Relaxed structures: I4/mmm In(110) on P6322 Ni3N(0001)

5 cells of In(110) on 3 of Ni3N(0001), with [1-10] along [11-20]; the film is strained by +0.6% and −2.3% in the plane and +2.1% along its normal. The learned potential PET-MAD placed the film on the substrate, for up to three pairs of terminations. DFT then relaxed up to 6 Å on each side of the interface, with the rest of the substrate held and the rest of the film rigid, and the same atoms of each slab alone.

The interface (In25N18Ni54), relaxed in r2SCAN+rVV10:
97
Lattice="4.5703 0 0 -2.2852 11.8741 0 0 0 36" pbc="T T F"
N 0.002 2.637 6.579
N 2.287 6.595 6.579
N 0.002 10.553 6.579
Ni 0.729 1.319 7.47
Ni 3.07 2.667 7.474
Ni 0.775 3.929 7.47
Ni 3.014 5.277 7.47
Ni 0.784 6.625 7.474
Ni -1.51 7.887 7.47
Ni 0.729 9.235 7.47
Ni -1.501 10.583 7.474
Ni 0.775 11.845 7.47
N 2.284 1.321 8.507
N -0.001 5.279 8.507
N 2.285 9.237 8.507
Ni 1.498 0.013 9.6
Ni 3.81 1.293 9.599
Ni 1.545 2.655 9.595
Ni 3.783 3.971 9.6
Ni 1.524 5.251 9.599
Ni -0.74 6.613 9.595
Ni 1.498 7.929 9.6
Ni -0.761 9.21 9.599
Ni 1.545 10.571 9.595
N 0 2.64 10.64
N 2.285 6.598 10.64
N 0 10.556 10.64
Ni 3.073 0 11.692
Ni 0.749 1.297 11.692
Ni 3.034 2.661 11.692
Ni 0.788 3.958 11.692
Ni 3.034 5.255 11.692
Ni 0.749 6.619 11.692
Ni -1.497 7.916 11.692
Ni 0.749 9.213 11.692
Ni -1.537 10.577 11.692
N 2.285 1.319 12.749
N 0 5.277 12.749
N 2.285 9.235 12.749
Ni 1.495 0.007 13.802
Ni 3.817 1.305 13.807
Ni 1.537 2.658 13.807
Ni 3.785 3.959 13.804
Ni 1.531 5.249 13.802
Ni -0.746 6.615 13.801
Ni 1.501 7.915 13.798
Ni -0.753 9.215 13.799
Ni 1.537 10.58 13.797
N 2.287 6.589 14.849
N -0.004 10.558 14.849
N 0 2.646 14.862
Ni 3.064 0.002 15.899
Ni 0.756 1.317 15.912
Ni 3.04 2.656 15.916
Ni 0.779 3.954 15.927
Ni 3.041 5.26 15.908
Ni 0.761 6.594 15.9
Ni -1.516 7.911 15.897
Ni 0.752 9.22 15.89
Ni -1.545 10.577 15.89
N 2.293 1.333 17.013
N -0.008 5.266 17.018
N 2.275 9.229 16.988
Ni -0.722 6.66 17.945
Ni -0.749 9.237 17.927
Ni -0.738 11.825 17.935
Ni 3.848 1.253 17.997
Ni 1.486 2.664 18.006
Ni 3.744 3.94 18.004
Ni 1.551 5.305 18
Ni 1.491 7.913 17.995
Ni 1.501 10.558 17.99
In 2.538 6.74 20.093
In 0.488 9.211 20.112
In -2.008 11.659 20.098
In 2.807 2.187 20.166
In 0.532 4.309 20.155
In 0.327 6.85 22.314
In 2.704 9.2 22.328
In 0.339 11.554 22.341
In 0.444 2.04 22.423
In 2.725 4.5 22.409
In 2.677 2.077 24.747
In 0.392 4.452 24.747
In 2.677 6.827 24.747
In 0.392 9.201 24.747
In -1.893 11.576 24.747
In 0.392 2.071 27.099
In 2.677 4.446 27.099
In 0.392 6.821 27.099
In 2.677 9.195 27.099
In 0.392 11.57 27.099
In 2.678 2.076 29.471
In 0.393 4.451 29.471
In 2.678 6.825 29.471
In 0.393 9.2 29.471
In -1.892 11.575 29.471

The strained slab of I4/mmm In(110) alone (In25), relaxed in r2SCAN+rVV10:
25
Lattice="4.5703 0 0 -2.2852 11.8741 0 0 0 23.04" pbc="T T F"
In 2.635 2.104 6.729
In 0.35 4.479 6.729
In 2.635 6.854 6.729
In 0.35 9.229 6.729
In -1.935 11.604 6.729
In 0.35 2.103 9.091
In 2.635 4.478 9.091
In 0.35 6.853 9.091
In 2.635 9.228 9.091
In 0.35 11.603 9.091
In 2.636 2.103 11.52
In 0.351 4.478 11.52
In 2.636 6.853 11.52
In 0.351 9.228 11.52
In -1.935 11.603 11.52
In 0.35 2.098 13.871
In 2.635 4.472 13.871
In 0.35 6.847 13.871
In 2.635 9.222 13.871
In 0.35 11.597 13.871
In 2.636 2.102 16.244
In 0.351 4.477 16.244
In 2.636 6.852 16.244
In 0.351 9.227 16.244
In -1.934 11.602 16.244

The interface (In25N18Ni54), relaxed in r2SCAN+rVV10:
97
Lattice="4.5703 0 0 -2.2852 11.8741 0 0 0 35.84" pbc="T T F"
Ni 0.689 1.301 6.739
Ni 3.069 2.71 6.739
Ni 0.813 3.901 6.742
Ni 2.974 5.259 6.739
Ni 0.784 6.668 6.739
Ni -1.472 7.859 6.742
Ni 0.689 9.218 6.739
Ni -1.501 10.626 6.739
Ni 0.813 11.817 6.742
N 2.285 1.319 7.569
N -0.001 5.277 7.569
N 2.285 9.235 7.569
Ni 1.507 0.007 8.756
Ni 3.81 1.304 8.756
Ni 1.535 2.646 8.754
Ni 3.792 3.965 8.756
Ni 1.525 5.262 8.756
Ni -0.75 6.604 8.754
Ni 1.507 7.923 8.756
Ni -0.76 9.22 8.756
Ni 1.535 10.562 8.754
N 0 2.639 9.792
N 2.285 6.597 9.792
N 0 10.555 9.792
Ni 3.072 0.001 10.845
Ni 0.749 1.296 10.847
Ni 3.033 2.661 10.845
Ni 0.787 3.959 10.845
Ni 3.035 5.254 10.847
Ni 0.747 6.619 10.845
Ni -1.498 7.917 10.845
Ni 0.749 9.212 10.847
Ni -1.538 10.577 10.845
N 2.285 1.319 11.894
N 0 5.277 11.894
N 2.285 9.235 11.894
Ni 1.535 5.256 12.946
Ni -0.744 6.617 12.944
Ni 1.508 7.917 12.946
Ni -0.751 9.225 12.948
Ni 1.507 0 12.955
Ni 3.819 1.304 12.955
Ni 1.534 2.655 12.95
Ni 3.796 3.953 12.953
Ni 1.532 10.572 12.951
N 0.008 2.64 14.014
N 2.295 6.592 13.991
N 0 10.553 14.01
Ni 3.053 5.253 15.045
Ni -1.506 7.922 15.046
Ni 0.76 1.3 15.073
Ni 3.035 2.645 15.069
Ni 0.817 3.948 15.076
Ni 0.764 6.618 15.052
Ni 0.761 9.207 15.06
Ni -1.54 10.578 15.071
Ni 0.799 11.87 15.067
N 2.298 1.307 16.109
N 0.023 5.282 16.092
N 2.281 9.232 16.11
Ni 3.804 3.955 17.11
Ni -0.739 6.612 17.129
Ni -0.739 9.208 17.108
Ni 3.825 1.311 17.203
Ni 1.545 5.311 17.197
Ni 1.595 7.888 17.226
Ni -0.715 11.845 17.173
Ni 1.507 2.576 17.255
Ni 1.473 10.493 17.257
N -0.067 2.688 18.226
N 2.375 6.567 18.214
N -0.091 10.49 18.25
In -1.827 11.379 19.535
In 2.82 1.799 19.613
In 0.896 4.279 19.559
In 0.79 8.821 19.565
In -1.202 6.533 20.161
In 3.131 3.985 21.948
In -1.527 9.105 21.911
In 0.724 1.725 21.984
In 0.694 11.297 21.996
In 1.022 6.527 22.245
In 3.158 1.801 24.457
In 0.872 4.175 24.457
In 3.158 6.55 24.457
In 0.872 8.925 24.457
In -1.413 11.3 24.457
In 0.872 1.795 26.808
In 3.157 4.17 26.808
In 0.872 6.544 26.808
In -1.413 8.919 26.808
In 0.872 11.294 26.808
In 3.158 1.8 29.181
In 0.873 4.174 29.181
In 3.158 6.549 29.181
In 0.873 8.924 29.181
In -1.412 11.299 29.181
